Relaxed structures from a DFT study of interstitial H near the interface of Si3N4 on the polar faces of Al0.25Ga0.75N

They can include metastable forms and reference structures, such as a clean host or a free molecule. Learned potentials proposed many of the starting structures, and made any amorphous part.

A periodic cell (Al20Ga55H22N146Si50, charge +1), relaxed in r2SCAN:
293
Lattice="11.4786 0 0 -0.4415 11.4701 0 -0.3003 -0.2072 23.7841" pbc="T T T"
H 7.256 10.321 0.015
N 10.206 1.207 0.474
N 0.043 6.62 0.565
N 9.182 4.411 0.684
N 6.997 1.982 0.772
N 3.847 2.718 0.829
N 0.76 3.52 0.841
N 6.097 5.031 0.773
N 2.128 8.897 0.841
N 10.566 9.68 0.818
N 4.309 11.082 0.769
N 1.642 0.418 0.93
N 3.105 5.807 0.928
N 8.309 7.372 0.912
N 5.246 8.044 0.906
N 7.472 10.423 0.996
Ga 8.743 2.499 1.251
Ga 10.14 7.863 1.345
Al 9.253 10.968 1.311
Ga 6.544 0.282 1.428
Ga 3.362 0.897 1.435
Al 0.414 1.677 1.36
Ga 5.7 3.189 1.404
Ga 10.957 4.861 1.418
Ga 1.801 7.049 1.389
Al 0.843 10.191 1.41
Ga 2.592 4.1 1.459
Ga 7.841 5.576 1.453
Al 4.764 6.272 1.452
Ga 6.989 8.634 1.541
Ga 3.905 9.334 1.494
N 9.227 10.938 3.226
N 0.361 1.754 3.269
N 8.791 2.516 3.252
N 10.966 4.843 3.321
N 10.103 7.842 3.295
N 0.862 10.078 3.319
N 6.528 0.208 3.369
N 3.492 0.956 3.378
N 5.665 3.321 3.356
N 2.579 4.058 3.402
N 7.827 5.548 3.37
N 4.822 6.329 3.37
N 1.738 7.111 3.374
N 6.948 8.613 3.446
N 3.897 9.322 3.416
Ga 1.687 0.444 3.922
Ga 10.1 1.241 3.941
Ga 6.998 2.013 3.936
Al 3.043 5.829 3.934
Ga 10.548 9.652 3.93
Ga 3.905 2.754 3.988
Ga 0.809 3.515 3.97
Ga 9.201 4.286 3.958
Al 6.087 5.058 3.975
Ga -0.032 6.609 3.997
Ga 8.331 7.345 3.981
Al 5.215 8.08 4.013
Al 2.137 8.858 3.996
Ga 7.456 10.434 3.969
Ga 4.344 11.144 4.033
N 1.692 0.459 5.89
N 10.096 1.227 5.891
N 6.985 1.957 5.902
N 3.893 2.75 5.928
N 0.774 3.543 5.921
N 9.249 4.3 5.904
N 6.102 5.044 5.858
N 2.995 5.844 5.854
N -0.034 6.559 5.944
N 8.331 7.361 5.914
N 5.187 8.13 5.891
N 2.161 8.852 5.897
N 10.533 9.651 5.88
N 7.419 10.455 5.919
N 4.366 11.128 5.983
Al 6.544 0.212 6.53
Ga 8.76 2.498 6.511
Ga 5.666 3.26 6.532
Ga 2.568 4.05 6.525
Al 10.981 4.801 6.522
Ga 7.868 5.558 6.498
Ga 4.771 6.322 6.52
Al 1.718 7.096 6.495
Ga 10.108 7.874 6.532
Ga 6.97 8.643 6.505
Al 3.889 9.365 6.524
Ga 0.829 10.145 6.549
Ga 9.208 10.916 6.54
Ga 3.451 0.963 6.562
Ga 0.384 1.736 6.556
N 6.53 0.213 8.434
N 10.987 4.79 8.418
N 7.818 5.554 8.434
N 1.719 7.096 8.386
N 6.933 8.624 8.449
N 3.912 9.328 8.415
N 3.416 0.999 8.524
N 0.415 1.698 8.526
N 8.754 2.501 8.451
N 5.626 3.284 8.49
N 2.607 4.006 8.486
N 4.82 6.318 8.479
N 10.095 7.909 8.475
N 0.84 10.19 8.522
N 9.206 10.914 8.491
Ga 9.192 4.311 9.02
Al 6.097 5.034 9.048
Ga -0.048 6.603 9.024
Ga 8.302 7.361 9.014
Al 5.21 8.092 9.035
Ga 10.086 1.235 9.102
Ga 6.976 1.998 9.083
Al 3.894 2.753 9.098
Ga 0.837 3.514 9.128
Ga 3.016 5.814 9.089
Ga 2.145 8.858 9.114
Ga 7.422 10.405 9.079
Ga 4.301 11.132 9.062
Al 1.713 0.451 9.168
Ga 10.552 9.692 9.183
N 9.183 4.313 10.943
N 6.111 5.005 10.944
N 8.319 7.382 10.927
N 5.189 8.093 10.928
N 10.069 1.297 11.046
N 3.897 2.758 10.997
N 2.957 5.841 11.038
N -0.034 6.643 10.95
N 7.424 10.405 11.041
N 4.251 11.046 11.004
N 1.68 0.449 11.097
N 7.035 1.981 11.055
N 0.811 3.493 11.133
N 2.161 8.806 11.09
N 10.546 9.751 11.204
Ga 10.956 4.863 11.508
Ga 6.459 0.166 11.566
Al 8.783 2.576 11.562
Ga 5.664 3.229 11.615
Ga 7.846 5.615 11.567
Ga 4.772 6.278 11.565
Ga 10.074 7.903 11.591
Ga 6.96 8.598 11.571
Al 3.905 9.272 11.611
Ga 3.47 0.966 11.71
Al 0.349 1.704 11.651
Al 1.656 7.064 11.667
Ga 9.127 11.027 11.738
Ga 2.602 4.053 11.767
Ga 0.92 10.115 11.866
H 0.246 1.499 13.238
H 3.719 1.115 13.288
N 6.11 0.009 13.401
N 8.954 2.943 13.369
N 10.775 5.197 13.444
N 8.047 5.754 13.487
N 4.985 6.126 13.47
N 1.37 7.118 13.545
N 9.949 7.815 13.491
N 6.934 8.28 13.467
N 2.963 4.251 13.641
N 3.998 8.695 13.596
N 5.588 3.151 13.721
N 9.048 0.01 13.755
H -0.023 4.538 13.846
N 1.504 9.785 13.846
H 6.561 3.413 13.924
Si 9.133 4.56 13.918
Si 8.347 7.397 13.993
H 4.19 9.634 13.984
Si -0.25 6.839 14.08
Si 5.436 7.637 14.08
Si 4.557 4.657 14.202
H 0.432 2.633 14.254
Si 2.327 8.32 14.32
H 9.344 10.991 14.326
Si 5.644 1.359 14.42
Si 6.995 11.184 14.431
Si 8.862 1.715 14.538
N 0.559 3.347 14.99
N 7.287 1.382 15.121
Si 2.182 3.863 15.09
Si 0.831 10.492 15.175
N 1.575 0.676 15.464
N 10.59 10.693 15.514
N 9.202 4.319 15.59
N 3.364 2.722 15.712
N 8.396 7.798 15.712
N 4.734 0.504 15.756
N 10.101 1.833 15.758
N -0.402 6.808 15.844
N 5.569 7.759 15.797
N 6.697 10.211 15.774
N 4.709 4.844 15.939
Si 10.61 3.444 15.997
Si -0.073 0.828 16.128
N 2.688 7.983 16.073
Si 3.079 1.147 16.152
H 9.029 5.108 16.195
N 1.953 5.231 16.196
Si 6.997 8.596 16.305
Si 9.748 7.58 16.722
Si 5.432 10.975 16.726
Si 4.53 3.359 16.833
Si 4.25 8.072 16.823
N 1.043 9.757 16.795
H 6.453 2.144 16.928
Si 0.485 5.695 16.9
Si 3.443 5.422 17.022
Si -0.56 10.224 17.139
N -0.384 4.213 17.43
N 4.479 9.684 17.392
Si 1.649 8.387 17.522
N 5.709 2.406 17.582
H 6.877 6.054 17.704
N 2.644 1.337 17.802
N 10.146 8.929 17.808
N -0.172 0.338 17.857
N 9.457 6.428 17.937
N 6.944 0.197 18.036
N 3.48 4.034 18.045
N 3.983 6.745 17.963
N 7.145 8.791 18.016
H 2.111 0.586 18.215
H 3.899 10.016 18.152
N 0.741 6.921 18.253
H 8.767 2.221 18.623
Si 7.985 6.013 18.674
Si 7.406 10.39 18.74
Si 2.689 2.738 18.785
Si 10.128 3.946 18.904
Si 5.956 1.315 19
N 9.706 2.271 19.008
N 8.428 4.467 19.249
Si 10.66 6.624 19.15
Si 10.383 0.729 19.296
N 2.057 8.778 19.258
N 8.994 10.718 19.401
Si 10.098 9.338 19.535
Si 6.542 8.154 19.561
Si 4.314 6.292 19.656
N 5.003 -0.049 19.785
N 1.311 3.034 19.822
N -0.384 5.11 19.813
N 3.838 2.328 19.972
N 5.455 4.928 19.998
N 7.55 6.901 20.103
Si 1.694 7.283 20.065
N 4.926 7.94 20.107
N 6.432 2.505 20.227
N 2.598 5.85 20.201
N 9.982 7.786 20.179
N 6.662 9.781 20.174
Si 7.151 4.066 20.311
N 2.167 0.337 20.361
Si 1.722 10.09 20.439
Si 1.18 4.652 20.49
N -0.02 9.917 20.476
Si 3.805 0.763 20.637
Si 4.921 3.397 20.605
Si 4.823 9.754 20.669
Si 1.15 1.608 20.919
N 11.014 0.95 21.013
H -0.37 10.755 20.966
Si 8.749 7.385 21.321
N 0.739 7.401 21.547
H 0.209 8.275 21.476
N 3.16 9.882 21.51
Si 7.297 10.115 21.773
N 8.382 0.303 22.018
N 7.362 4.341 22.044
N 8.27 8.776 22.148
N 0.77 4.829 22.182
N 9.576 6.024 22.202
N 4.1 0.952 22.316
N 4.529 3.663 22.259
N 5.555 10.157 22.263
H 7.583 0.836 22.385
Si 9.822 1.266 22.392
N 1.694 2.313 22.395
N 10.122 3.048 22.372
H 5.487 6.151 22.394
Si -0.162 6.227 22.56
Si 8.969 4.407 22.701
Si 5.777 4.763 22.811
Si 4.068 10.839 22.811
Si 3.449 2.423 22.896
Si 0.384 3.348 22.907
H 1.902 8.665 23.605
H 10.205 9.447 23.578
H 7.952 7.311 23.685
H 4.974 7.892 23.67

A periodic cell (Al20Ga55H22N146Si50, charge +1), relaxed in r2SCAN:
293
Lattice="11.4786 0 0 -0.4415 11.4701 0 -0.3003 -0.2072 23.7841" pbc="T T T"
H 7.254 10.325 0.03
N 10.201 1.196 0.477
N 0.046 6.626 0.537
N 9.175 4.403 0.682
N 6.991 1.976 0.777
N 3.836 2.71 0.839
N 0.752 3.517 0.842
N 6.086 5.02 0.761
N 2.128 8.896 0.841
N 10.565 9.678 0.819
N 4.304 11.081 0.797
N 1.638 0.414 0.941
N 3.102 5.802 0.934
N 8.304 7.367 0.917
N 5.245 8.04 0.912
N 7.469 10.421 1.011
Ga 8.74 2.495 1.249
Ga 10.141 7.855 1.331
Al 9.252 10.963 1.317
Ga 6.542 0.279 1.44
Al 0.408 1.674 1.361
Ga 5.693 3.183 1.405
Ga 10.953 4.868 1.404
Ga 7.834 5.569 1.444
Ga 1.795 7.046 1.376
Al 0.842 10.186 1.414
Ga 3.355 0.893 1.454
Ga 2.582 4.098 1.46
Al 4.762 6.266 1.45
Ga 6.988 8.629 1.546
Ga 3.901 9.324 1.505
N 9.23 10.937 3.232
N 0.36 1.754 3.272
N 8.791 2.514 3.252
N 10.966 4.845 3.312
N 10.105 7.841 3.289
N 0.863 10.077 3.324
N 6.529 0.208 3.379
N 3.49 0.956 3.392
N 5.664 3.32 3.357
N 2.578 4.057 3.404
N 7.825 5.546 3.364
N 4.824 6.328 3.37
N 1.738 7.112 3.37
N 3.898 9.32 3.425
N 6.949 8.612 3.451
Ga 1.683 0.444 3.927
Ga 10.099 1.241 3.943
Ga 7 2.015 3.938
Al 3.043 5.829 3.928
Ga 10.549 9.648 3.93
Ga 3.904 2.756 3.991
Ga 0.806 3.517 3.967
Ga 9.203 4.287 3.951
Al 6.088 5.057 3.974
Ga -0.031 6.609 3.991
Ga 8.335 7.341 3.974
Al 5.218 8.077 4.015
Al 2.137 8.856 3.998
Ga 7.459 10.433 3.971
Ga 4.345 11.144 4.039
N 1.694 0.463 5.896
N 10.099 1.231 5.894
N 6.99 1.962 5.905
N 3.897 2.755 5.932
N 0.776 3.546 5.922
N 9.254 4.303 5.9
N 6.108 5.046 5.859
N 2.999 5.847 5.851
N -0.029 6.561 5.941
N 8.338 7.361 5.91
N 5.193 8.131 5.893
N 2.164 8.855 5.899
N 10.539 9.654 5.881
N 7.425 10.457 5.921
N 4.37 11.132 5.989
Al 6.55 0.216 6.529
Ga 8.765 2.503 6.512
Ga 5.671 3.263 6.533
Ga 2.57 4.055 6.523
Al 10.984 4.805 6.521
Ga 7.876 5.56 6.495
Ga 4.775 6.322 6.517
Al 1.721 7.098 6.492
Ga 10.115 7.876 6.529
Ga 6.979 8.644 6.5
Al 3.894 9.367 6.522
Ga 9.214 10.919 6.539
Ga 3.454 0.968 6.561
Ga 0.386 1.741 6.559
Ga 0.833 10.148 6.551
N 6.54 0.22 8.433
N 10.993 4.796 8.419
N 7.83 5.559 8.432
N 1.726 7.101 8.383
N 6.948 8.628 8.445
N 3.923 9.333 8.413
N 3.424 1.01 8.527
N 0.421 1.706 8.533
N 8.761 2.508 8.454
N 5.633 3.29 8.493
N 2.612 4.013 8.485
N 4.828 6.321 8.476
N 10.108 7.916 8.473
N 0.85 10.2 8.528
N 9.217 10.921 8.491
Ga 9.201 4.317 9.026
Al 6.11 5.04 9.045
Ga -0.039 6.608 9.026
Ga 8.318 7.365 9.012
Al 5.226 8.095 9.024
Ga 4.31 11.14 9.048
Ga 10.09 1.242 9.107
Ga 6.984 2.004 9.085
Al 3.901 2.765 9.097
Ga 0.842 3.524 9.129
Ga 3.022 5.821 9.085
Ga 2.154 8.862 9.107
Ga 7.433 10.41 9.071
Al 1.722 0.463 9.169
Ga 10.561 9.697 9.183
N 6.13 5.014 10.94
N 8.346 7.39 10.924
N 5.214 8.095 10.914
N 3.905 2.776 11.004
N 9.193 4.32 10.951
N 2.965 5.85 11.036
N -0.019 6.651 10.952
N 7.439 10.413 11.032
N 4.262 11.058 10.994
N 1.702 0.47 11.112
N 10.073 1.305 11.053
N 7.04 1.985 11.059
N 0.817 3.505 11.132
N 2.179 8.813 11.08
N 10.561 9.763 11.207
Ga 10.964 4.875 11.522
Ga 4.783 6.281 11.547
Ga 6.474 0.166 11.559
Al 8.785 2.586 11.574
Ga 5.679 3.246 11.62
Ga 7.862 5.629 11.576
Ga 10.098 7.91 11.602
Ga 6.986 8.605 11.556
Al 3.929 9.276 11.589
Ga 3.499 0.983 11.68
Al 0.352 1.721 11.656
Al 1.668 7.076 11.67
Ga 9.134 11.034 11.742
Ga 2.599 4.068 11.774
Ga 0.941 10.126 11.852
H 0.225 1.525 13.234
H 3.898 1.182 13.304
N 6.082 -0.04 13.383
N 8.923 2.956 13.384
N 10.786 5.208 13.453
N 8.065 5.783 13.496
N 4.994 6.124 13.453
N 9.988 7.829 13.501
N 6.974 8.299 13.453
N 4.049 8.706 13.547
N 1.392 7.158 13.551
N 5.57 3.161 13.704
N 2.944 4.277 13.653
N 9.01 0.009 13.786
N 1.561 9.847 13.809
H 6.54 3.393 13.944
H -0.025 4.54 13.868
Si 9.135 4.575 13.931
H 4.26 9.647 13.924
Si 8.388 7.423 14.003
Si 5.48 7.633 14.027
Si -0.221 6.846 14.114
Si 4.549 4.661 14.197
Si 5.526 1.32 14.348
H 0.428 2.656 14.283
Si 2.377 8.366 14.281
H 9.308 10.985 14.34
Si 6.946 11.183 14.441
Si 8.802 1.728 14.555
N 0.54 3.384 15.005
N 7.206 1.373 15.101
Si 2.162 3.896 15.109
Si 0.849 10.598 15.095
N 1.498 0.794 15.375
N 10.625 10.656 15.521
N 9.189 4.332 15.602
N 4.628 0.432 15.733
N 3.356 2.724 15.696
N 8.45 7.853 15.721
N 10.06 1.842 15.765
N 5.67 7.679 15.75
N 6.591 10.186 15.771
N 4.697 4.831 15.938
N -0.387 6.793 15.871
Si 10.597 3.459 16.02
N 2.831 8.113 15.995
Si -0.133 0.817 16.126
Si 2.998 1.164 16.129
H 9.032 5.125 16.207
N 1.946 5.26 16.242
Si 7.028 8.596 16.296
Si 4.359 7.87 16.747
N 1.22 9.997 16.738
Si 5.328 10.964 16.711
Si 4.536 3.33 16.813
Si 9.794 7.575 16.75
H 6.435 2.074 16.921
Si 0.489 5.743 17.003
Si 3.431 5.362 17.058
Si -0.429 10.206 17.141
Si 2.395 9.098 17.437
N 11.069 4.2 17.465
N 4.225 9.584 17.455
N 5.685 2.349 17.561
H 6.812 6.043 17.698
N 2.584 1.315 17.781
N 10.263 8.915 17.794
N -0.17 0.319 17.855
N 9.4 6.425 17.948
N 6.811 0.118 18.042
N 3.493 3.977 18.047
N 4.037 6.686 17.956
N 7.036 8.781 18.012
H 1.986 0.598 18.165
N 0.611 6.751 18.436
H 4.465 9.665 18.441
H 8.726 2.143 18.549
Si 7.93 5.982 18.655
Si 2.693 2.691 18.785
Si 7.354 10.365 18.755
Si 10.063 3.88 18.906
Si 5.845 1.295 19.024
N 9.639 2.205 18.991
N 8.361 4.423 19.203
Si 10.574 6.501 19.229
N 2.116 8.832 19.191
Si 10.353 0.683 19.285
N 8.965 10.67 19.365
Si 10.099 9.287 19.5
Si 6.514 8.118 19.591
Si 4.275 6.251 19.689
N 4.968 -0.139 19.821
N 1.357 3.006 19.847
Si 1.603 7.247 19.806
N 3.915 2.221 19.893
N 10.953 4.962 19.924
N 5.425 4.886 20.01
N 2.57 5.845 20.13
N 7.503 6.854 20.108
N 4.892 7.919 20.119
N 6.423 2.463 20.236
N 9.905 7.759 20.175
N 6.645 9.743 20.201
Si 7.127 4.028 20.305
N 2.144 0.303 20.377
N -0.029 9.88 20.442
Si 1.715 10.049 20.45
Si 1.141 4.633 20.478
Si 4.909 3.348 20.608
Si 3.78 0.695 20.661
Si 4.79 9.7 20.741
Si 1.129 1.577 20.925
N 10.989 0.925 21.001
H -0.387 10.696 20.959
Si 8.707 7.36 21.334
N 0.711 7.356 21.414
H 0.164 8.216 21.373
N 3.134 9.854 21.562
Si 7.279 10.086 21.797
N 8.37 0.274 22.027
N 7.345 4.317 22.038
N 4.491 3.631 22.25
N 0.784 4.815 22.185
N 9.555 6.014 22.212
N 8.221 8.735 22.182
N 4.08 0.932 22.33
N 5.537 10.13 22.303
H 7.568 0.815 22.377
Si 9.809 1.25 22.391
N 1.669 2.278 22.407
N 10.11 3.028 22.379
H 5.453 6.125 22.382
Si -0.155 6.227 22.51
Si 8.959 4.394 22.696
Si 5.755 4.74 22.796
Si 4.048 10.824 22.845
Si 3.42 2.399 22.91
Si 0.372 3.34 22.907
H 1.907 8.671 23.604
H 10.215 9.449 23.579
H 7.945 7.32 23.691
H 4.971 7.892 23.676

A periodic cell (Al20Ga55H22N146Si50, net moment 1 μB), relaxed in r2SCAN:
293
Lattice="11.4786 0 0 -0.4415 11.4701 0 -0.3003 -0.2072 23.7841" pbc="T T T"
H 7.464 10.538 0.098
N 0.019 6.581 0.52
N 9.138 4.373 0.717
N 6.033 4.986 0.75
N 10.06 1.2 0.77
N 6.942 1.967 0.827
N 3.812 2.653 0.779
N 0.733 3.455 0.824
N 4.249 11.078 0.827
N 3.069 5.771 0.938
N 8.265 7.345 0.93
N 5.199 8.021 0.936
N 2.077 8.879 0.876
N 10.504 9.678 0.888
N 1.577 0.401 1.01
N 7.438 10.427 1.102
Ga 10.106 7.828 1.325
Al 0.342 1.655 1.434
Ga 8.674 2.483 1.357
Ga 5.635 3.16 1.413
Ga 2.547 4.05 1.415
Ga 10.937 4.82 1.389
Ga 7.794 5.552 1.436
Al 4.726 6.245 1.447
Ga 1.757 7.02 1.366
Ga 6.491 0.27 1.473
Ga 3.3 0.88 1.479
Ga 6.952 8.622 1.534
Ga 3.854 9.306 1.53
Al 0.792 10.165 1.454
Al 9.207 10.95 1.487
N 0.326 1.745 3.338
N 8.736 2.513 3.344
N 10.941 4.823 3.31
N 10.08 7.822 3.298
N 6.49 0.199 3.417
N 3.456 0.947 3.415
N 5.618 3.312 3.371
N 2.549 4.036 3.383
N 7.789 5.536 3.368
N 4.794 6.315 3.372
N 1.71 7.094 3.373
N 3.867 9.31 3.449
N 0.83 10.06 3.365
N 9.2 10.912 3.362
N 6.917 8.605 3.456
Al 3.014 5.81 3.914
Ga 1.65 0.43 3.952
Ga 10.062 1.242 3.998
Ga 6.95 2.009 3.975
Ga 3.865 2.748 4.005
Ga 0.784 3.512 3.981
Ga 9.172 4.291 3.971
Al 6.056 5.047 3.978
Ga -0.058 6.588 3.988
Ga 8.303 7.334 3.968
Al 5.191 8.065 4.018
Al 2.108 8.837 4.011
Ga 10.528 9.616 3.977
Ga 7.413 10.416 4.012
Ga 4.308 11.134 4.059
N 2.978 5.837 5.847
N 1.673 0.454 5.923
N 10.076 1.23 5.944
N 6.958 1.958 5.939
N 3.871 2.749 5.947
N 0.757 3.544 5.938
N 9.234 4.307 5.921
N 6.086 5.041 5.865
N -0.05 6.552 5.945
N 8.317 7.36 5.912
N 5.172 8.125 5.9
N 2.145 8.845 5.913
N 10.522 9.64 5.922
N 7.395 10.452 5.958
N 4.343 11.127 6.009
Ga 8.738 2.507 6.529
Ga 5.644 3.263 6.547
Ga 2.549 4.052 6.532
Al 10.966 4.803 6.532
Ga 7.853 5.563 6.499
Ga 4.753 6.318 6.516
Al 1.701 7.089 6.491
Ga 10.094 7.862 6.542
Ga 6.958 8.636 6.512
Al 3.874 9.361 6.531
Al 6.522 0.211 6.553
Ga 3.431 0.963 6.58
Ga 0.369 1.739 6.578
Ga 0.817 10.139 6.572
Ga 9.192 10.911 6.559
N 10.982 4.8 8.427
N 7.815 5.567 8.434
N 1.713 7.101 8.381
N 3.912 9.337 8.421
N 6.522 0.221 8.454
N 3.412 1.01 8.544
N 8.745 2.515 8.472
N 5.617 3.296 8.504
N 2.599 4.015 8.492
N 4.816 6.327 8.478
N 10.096 7.913 8.485
N 6.938 8.63 8.454
N 0.841 10.199 8.546
N 9.204 10.92 8.509
N 0.412 1.707 8.55
Ga 9.187 4.329 9.027
Al 6.099 5.046 9.047
Ga -0.047 6.611 9.033
Ga 8.306 7.368 9.023
Al 5.216 8.104 9.026
Ga 10.078 1.244 9.111
Ga 6.968 2.007 9.093
Al 3.887 2.768 9.106
Ga 0.83 3.527 9.136
Ga 3.011 5.825 9.082
Ga 2.147 8.859 9.114
Ga 7.42 10.413 9.082
Ga 4.297 11.14 9.072
Al 1.711 0.463 9.187
Ga 10.551 9.697 9.196
N 9.188 4.345 10.947
N 6.13 5.026 10.937
N 8.343 7.401 10.932
N 5.217 8.121 10.911
N 3.899 2.784 11.006
N 2.966 5.863 11.026
N -0.017 6.662 10.956
N 7.435 10.427 11.04
N 4.26 11.067 11.016
N 1.695 0.475 11.125
N 10.066 1.315 11.054
N 7.033 1.996 11.063
N 0.812 3.515 11.136
N 2.184 8.815 11.079
N 10.562 9.771 11.216
Ga 10.96 4.888 11.523
Ga 4.786 6.311 11.522
Ga 6.473 0.177 11.579
Al 8.781 2.607 11.555
Ga 5.672 3.258 11.612
Ga 7.856 5.647 11.592
Ga 10.097 7.919 11.611
Ga 6.99 8.621 11.566
Al 3.928 9.286 11.608
Ga 3.491 0.992 11.707
Al 0.345 1.729 11.657
Al 1.672 7.084 11.674
Ga 9.133 11.042 11.748
Ga 2.597 4.083 11.761
Ga 0.951 10.124 11.864
H 0.201 1.553 13.233
H 3.866 1.191 13.298
N 6.11 0.001 13.412
N 8.934 2.99 13.352
N 5.033 6.181 13.407
N 10.793 5.227 13.45
N 8.074 5.813 13.513
N 10.001 7.845 13.508
N 7.002 8.347 13.463
N 2.957 4.34 13.625
N 1.408 7.154 13.55
N 4.074 8.719 13.559
N 5.593 3.202 13.696
N 9.029 0.015 13.777
N 1.631 9.827 13.787
H 6.567 3.453 13.903
H -0.012 4.562 13.857
Si 9.146 4.598 13.929
H 4.254 9.661 13.944
Si 8.403 7.459 14.03
Si 5.511 7.674 14.039
Si 4.56 4.737 14.138
Si -0.204 6.863 14.116
H 0.488 2.698 14.247
Si 2.408 8.338 14.314
H 9.345 10.996 14.317
Si 5.6 1.372 14.374
Si 8.857 1.747 14.502
Si 6.972 11.209 14.48
N 0.596 3.413 14.981
N 7.276 1.425 15.091
Si 2.207 3.949 15.1
Si 0.938 10.596 15.068
N 1.579 0.807 15.285
N 10.706 10.648 15.422
N 3.433 2.786 15.647
N 9.215 4.329 15.595
N 10.13 1.86 15.671
N 8.468 7.905 15.744
N 4.695 0.538 15.752
N 4.704 4.961 15.848
N 5.7 7.729 15.752
N 6.621 10.264 15.844
N -0.359 6.818 15.863
Si -0.069 0.817 16.006
Si 10.648 3.474 15.989
N 2.822 8.031 16.019
Si 3.055 1.22 16.059
H 9.081 5.13 16.199
N 1.979 5.25 16.283
Si 7.039 8.651 16.336
H 6.683 2.291 16.598
Si 4.666 3.456 16.665
N 1.27 10.005 16.714
Si 9.836 7.621 16.752
Si 4.387 7.959 16.761
Si 5.251 10.929 16.762
Si 3.487 5.426 17.04
Si 0.513 5.767 17.004
Si -0.388 10.227 17.077
N 6.026 2.684 17.296
N -0.377 4.234 17.426
N 4.208 9.633 17.354
Si 2.475 9.16 17.457
H 6.876 6.066 17.631
N -0.117 0.36 17.699
N 2.619 1.343 17.701
N 10.298 8.961 17.778
N 9.456 6.467 17.941
H 1.912 0.702 18.041
H 8.888 2.21 17.996
N 3.694 3.992 17.996
N 4.108 6.711 17.969
N 6.975 8.851 18.044
N 6.642 0.207 18.165
N 0.627 6.76 18.437
Si 7.972 6.05 18.615
Si 6.107 1.763 18.744
N 9.598 2.248 18.723
Si 2.92 2.675 18.697
Si 7.322 10.441 18.849
Si 10.079 3.903 18.854
H 4.45 10.492 18.971
Si 10.402 0.789 19.101
N 8.435 4.528 19.225
N 2.122 8.826 19.231
N 8.982 10.775 19.25
Si 10.607 6.503 19.262
Si 10.082 9.35 19.488
N 4.345 1.98 19.587
Si 6.494 8.17 19.63
Si 4.298 6.194 19.68
Si 1.618 7.239 19.792
N 1.749 3.045 19.872
N -0.438 4.908 19.89
N 5.455 4.847 20.018
N 4.292 10.658 19.953
N 2.6 5.838 20.119
N 7.483 6.854 20.075
N 6.641 2.568 20.165
N 4.894 7.78 20.235
N 9.886 7.792 20.179
N 2.28 0.281 20.302
Si 7.191 4.197 20.324
N 6.79 9.71 20.269
Si 3.939 0.538 20.522
Si 1.256 4.609 20.469
N -0.065 9.943 20.457
Si 1.679 10.032 20.49
N 11.136 1.111 20.581
Si 5.05 3.253 20.569
Si 1.232 1.569 20.778
H -0.385 10.87 20.811
Si 4.43 9.281 20.993
Si 8.691 7.316 21.338
N 0.686 7.279 21.38
H 0.146 8.146 21.379
N 2.886 9.624 21.843
Si 7.173 9.933 21.899
N 7.326 4.355 22.071
N 8.281 0.106 22.247
N 4.169 0.827 22.21
N 4.507 3.49 22.17
N 0.785 4.71 22.169
N 9.561 5.928 22.175
H 7.476 0.735 22.347
N 8.125 8.577 22.299
N 1.674 2.166 22.363
H 5.307 6.044 22.368
N 5.391 9.858 22.374
N 10.06 2.898 22.463
Si -0.161 6.135 22.48
Si 9.784 1.05 22.685
Si 8.951 4.316 22.728
Si 3.408 2.27 22.843
Si 5.707 4.689 22.784
Si 0.342 3.206 22.867
Si 3.962 10.716 22.885
H 1.88 8.704 23.637
H 10.146 9.512 23.648
H 7.916 7.358 23.701
H 4.934 7.916 23.704
